Relaxed surfaces of MnRuV3Tc3 (R-3m)

Miller indices refer to the conventional cell with roughly a = 8.5 Å, c = 5.2 Å. A slab's termination, or an adsorbate's site, needn't be the most stable one. Unless it was free, the lattice is the bulk crystal's, which may come from another functional.

A (11-20) slab (3 Mn, 3 Ru, 9 Tc and 9 V atoms, net moment 9.2 μB), relaxed in r2SCAN+rVV10 with the first 8 atoms held:
24
Lattice="5.1611 0 0 1.7204 4.8967 0 0 0 25.1617" pbc="T T F"
V 0 0 11.521
Tc 2.581 0 11.521
Ru 0.86 2.448 11.521
Mn 3.441 2.448 11.521
V 1.72 1.224 13.641
Tc 4.301 1.224 13.641
Tc 2.581 3.673 13.641
V 5.161 3.673 13.641
Mn 0 0 7.144
Ru 2.581 0 7.43
Tc 0.86 2.448 7.416
V 3.441 2.448 7.35
V 1.702 1.214 9.372
Tc 4.304 1.225 9.411
Tc 2.577 3.672 9.411
V 5.179 3.682 9.372
Mn 0 0 15.765
Ru 2.581 0 15.76
Tc 0.86 2.448 15.775
V 3.441 2.448 15.791
V 1.686 1.224 17.807
Tc 4.278 1.257 17.83
Tc 2.603 3.639 17.83
V 5.195 3.672 17.807

A (10-11) slab (3 Mn, 3 Ru, 9 Tc and 9 V atoms, net moment 8.7 μB), relaxed in r2SCAN+rVV10 with the first 8 atoms held:
24
Lattice="5.1901 0 0 -1.7397 4.8899 0 0 0 25.1171" pbc="T T F"
Ru 0.884 1.253 11.503
V 3.479 1.253 11.503
V 0.014 3.698 11.503
Tc 2.61 3.698 11.503
Mn 0.029 0.041 13.614
Tc 2.624 0.041 13.614
Tc -0.841 2.486 13.614
V 1.754 2.486 13.614
Tc 0.844 1.196 7.328
V 3.434 1.277 7.354
V 0.052 3.664 7.354
Ru 2.625 3.719 7.37
V 0.02 0.029 9.357
Tc 2.61 0.028 9.376
Tc -0.848 2.469 9.376
Mn 1.738 2.464 9.393
Tc 0.898 1.272 15.722
Ru 2.621 3.715 15.707
V 3.472 1.278 15.766
V 0.041 3.699 15.766
Tc 2.642 0.047 17.711
Tc -0.841 2.505 17.711
V 0.053 0.075 17.774
Mn 1.758 2.491 17.953

A (10-10) slab (5 Mn, 5 Ru, 15 Tc and 15 V atoms, net moment 18.2 μB), relaxed in r2SCAN+rVV10 with the first 16 atoms held:
40
Lattice="5.1611 0 0 0 8.4814 0 0 0 25.5776" pbc="T T F"
V 0 0 10.953
Tc 2.581 0 10.953
Mn 0 4.241 10.953
Ru 2.581 4.241 10.953
Tc 0.86 2.12 12.177
V 3.441 2.12 12.177
Tc 0.86 6.361 12.177
V 3.441 6.361 12.177
Mn 1.72 0 13.401
Ru 4.301 0 13.401
V 1.72 4.241 13.401
Tc 4.301 4.241 13.401
V 0 2.12 14.625
Tc 2.581 2.12 14.625
V 0 6.361 14.625
Tc 2.581 6.361 14.625
Tc 2.502 2.222 7.448
Tc 2.502 6.259 7.448
V 5.046 2.113 7.454
V 5.046 6.368 7.454
Mn 3.419 0 8.377
Ru 0.836 0 8.52
Tc 0.786 4.241 8.467
V 3.418 4.241 8.502
V 1.745 2.12 9.711
Tc 4.302 2.1 9.739
V 1.745 6.362 9.711
Tc 4.302 6.382 9.739
Tc 0.822 0 15.828
V 3.423 0 15.849
Ru 0.851 4.241 15.804
Mn 3.427 4.241 15.86
V 1.737 2.12 17.099
Tc 4.344 2.141 17.063
Tc 4.344 6.341 17.063
V 1.737 6.362 17.099
Ru 2.652 0 18.038
V 0.042 4.241 18.135
Tc 2.434 4.241 18.184
Mn 0.098 0 18.367

A (21-31) slab (5 Mn, 5 Ru, 15 Tc and 15 V atoms, net moment 18 μB), relaxed in r2SCAN+rVV10 with the first 16 atoms held:
40
Lattice="5.1901 0 0 0.0289 8.4458 0 0 0 25.5621" pbc="T T F"
V 1.754 4.199 10.947
Tc 4.349 4.199 10.947
Mn 1.769 8.422 10.947
Tc 4.364 8.422 10.947
Ru 0.884 2.082 12.17
V 3.479 2.082 12.17
Tc 0.899 6.305 12.17
V 3.494 6.305 12.17
Mn 0.029 4.187 13.392
Tc 2.624 4.187 13.392
V 0.043 8.41 13.392
Tc 2.638 8.41 13.392
V 1.754 2.07 14.615
Tc 4.349 2.07 14.615
V 1.769 6.293 14.615
Ru 4.364 6.293 14.615
V 1.827 2.115 7.434
V 1.829 6.319 7.421
Tc 4.414 6.439 7.446
Ru 4.399 1.98 7.494
Mn 3.482 4.217 8.372
Tc 0.89 4.211 8.504
Tc 0.978 8.423 8.466
V 3.52 8.426 8.507
Tc 2.585 2.119 9.733
V 5.18 2.1 9.721
Ru 2.623 6.283 9.745
V 5.194 6.313 9.709
Tc 0.913 4.176 15.825
Tc 0.915 8.391 15.808
V 3.511 4.186 15.855
Mn 3.53 8.393 15.858
Ru 2.56 2.036 17.027
V 5.164 2.067 17.073
V 0.044 6.282 17.1
Tc 2.597 6.301 17.061
Tc 4.259 4.157 18.055
V 1.7 8.394 18.091
Tc 4.5 8.378 18.185
Mn 1.638 4.153 18.335

A (01-12) slab (5 Mn, 5 Ru, 15 Tc and 15 V atoms, net moment 18 μB), relaxed in r2SCAN+rVV10 with the first 16 atoms held:
40
Lattice="5.1901 0 0 0 8.4814 0 0 0 25.516" pbc="T T F"
V 1.74 0 10.932
Ru 4.335 0 10.932
Mn 1.74 4.241 10.932
Tc 4.335 4.241 10.932
V 0.014 2.12 12.149
Tc 2.61 2.12 12.149
V 0.014 6.361 12.149
Tc 2.61 6.361 12.149
Tc 0.884 0 13.367
Mn 3.479 0 13.367
Ru 0.884 4.241 13.367
V 3.479 4.241 13.367
V 1.754 2.12 14.584
Tc 4.349 2.12 14.584
V 1.754 6.361 14.584
Tc 4.349 6.361 14.584
V 1.625 2.098 7.442
Tc 4.244 2.258 7.444
Tc 4.244 6.224 7.444
V 1.625 6.383 7.442
Mn 5.184 0 8.339
Tc 2.593 0 8.491
Ru 2.504 4.241 8.468
V 5.172 4.241 8.518
Tc 0.87 2.086 9.721
V 3.494 2.12 9.691
Tc 0.87 6.396 9.721
V 3.494 6.362 9.691
V 0.013 0 15.812
Ru 2.616 0 15.77
Mn 0.008 4.241 15.807
Tc 2.61 4.241 15.776
Tc 0.94 2.128 17.009
V 3.521 2.119 17.04
Tc 0.94 6.353 17.009
V 3.521 6.362 17.04
Tc 4.414 0 18.009
V 1.759 4.241 18.058
Ru 4.235 4.241 18.094
Mn 1.859 0 18.295

A (32-51) slab (7 Mn, 7 Ru, 21 Tc and 21 V atoms, net moment 24.2 μB), relaxed in r2SCAN+rVV10 with the first 20 atoms held:
56
Lattice="5.1901 0 0 -1.6818 12.8908 0 0 0 25.773" pbc="T T F"
V 1.754 3.655 11.285
Tc 4.349 3.655 11.285
Tc 0.913 10.101 11.285
Mn 3.508 10.101 11.285
Tc 0.899 5.954 12.086
V 3.494 5.954 12.086
V 0.058 12.4 12.086
Ru 2.653 12.4 12.086
Tc 0.884 1.808 12.887
Mn 3.479 1.808 12.887
V 0.043 8.254 12.887
Tc 2.638 8.254 12.887
V 0.029 4.107 13.687
Ru 2.624 4.107 13.687
Tc -0.812 10.553 13.687
V 1.783 10.553 13.687
Tc -0.826 6.407 14.488
Mn 1.769 6.407 14.488
V -1.667 12.852 14.488
Tc 0.928 12.852 14.488
Ru 0.943 11.398 7.508
V 3.611 11.504 7.469
Mn 1.814 0.965 7.933
Tc 4.397 0.862 8.21
V 3.572 7.367 8.234
Tc 0.967 7.475 8.226
V 0.104 9.639 8.881
Tc 2.721 9.627 8.865
Ru 0.932 3.16 9.032
V 3.49 3.222 8.96
Mn 0.016 5.474 9.553
Tc 2.626 5.5 9.694
Tc -0.795 11.966 9.711
V 1.778 11.985 9.666
V 0.039 1.355 10.458
Tc 2.635 1.353 10.484
Ru -0.827 7.773 10.512
V 1.738 7.788 10.466
V 1.762 2.281 15.305
Tc 4.353 2.263 15.285
Ru 0.897 8.701 15.281
V 3.484 8.668 15.309
Tc 2.651 10.985 16.049
Tc 0.851 4.582 16.114
V 3.492 4.579 16.129
Mn 0.063 11.003 16.089
V 0.029 6.819 16.809
Ru 0.823 0.385 16.856
V 3.417 0.423 16.903
Tc 2.65 6.88 16.862
Tc 2.512 2.666 17.47
Tc -0.852 9.129 17.601
V 1.705 9.238 17.638
Mn -0.109 2.714 17.751
V 3.506 11.409 18.277
Tc 1.073 11.407 18.39

A (41-50) slab (7 Mn, 7 Ru, 21 Tc and 21 V atoms, net moment 24.4 μB), relaxed in r2SCAN+rVV10 with the first 20 atoms held:
56
Lattice="5.1611 0 0 1.7204 12.9555 0 0 0 25.7798" pbc="T T F"
Tc 0.86 3.702 11.287
V 3.441 3.702 11.287
Mn 1.72 10.179 11.287
Ru 4.301 10.179 11.287
V 1.72 6.015 12.088
Tc 4.301 6.015 12.088
Tc 2.581 12.493 12.088
V 5.161 12.493 12.088
Mn 1.72 1.851 12.89
Ru 4.301 1.851 12.89
Tc 2.581 8.329 12.89
V 5.161 8.329 12.89
Tc 2.581 4.164 13.691
V 5.161 4.164 13.691
V 3.441 10.642 13.691
Tc 6.021 10.642 13.691
V 0 0 14.493
Tc 2.581 0 14.493
Ru 0.86 6.478 14.493
Mn 3.441 6.478 14.493
Tc 4.249 11.461 7.469
V 1.581 11.559 7.472
Mn 3.372 0.976 7.938
Ru 0.811 0.9 8.246
Tc 4.221 7.521 8.229
V 1.606 7.429 8.257
Tc 2.492 9.702 8.863
V 5.1 9.711 8.873
Tc 4.25 3.213 9.007
V 1.721 3.267 8.961
Mn 5.151 5.527 9.564
Ru 2.553 5.547 9.707
Tc 5.985 12.043 9.708
V 3.446 12.054 9.661
Tc 2.57 1.392 10.49
V 5.139 1.391 10.456
Tc 6.018 7.849 10.505
V 3.462 7.852 10.467
Tc 0.831 2.311 15.281
V 3.434 2.325 15.296
V 1.744 8.76 15.315
Tc 4.318 8.777 15.293
Ru 2.577 11.09 16.04
V 1.747 4.642 16.113
Tc 4.352 4.646 16.107
Mn 5.162 11.1 16.089
V 5.144 6.931 16.839
Tc 4.343 0.439 16.884
V 1.751 0.465 16.93
Tc 2.577 6.97 16.867
Ru 2.65 2.723 17.446
Tc 6.051 9.216 17.607
V 3.54 9.292 17.632
Mn 5.259 2.789 17.772
V 1.713 11.531 18.311
Tc 4.133 11.537 18.378
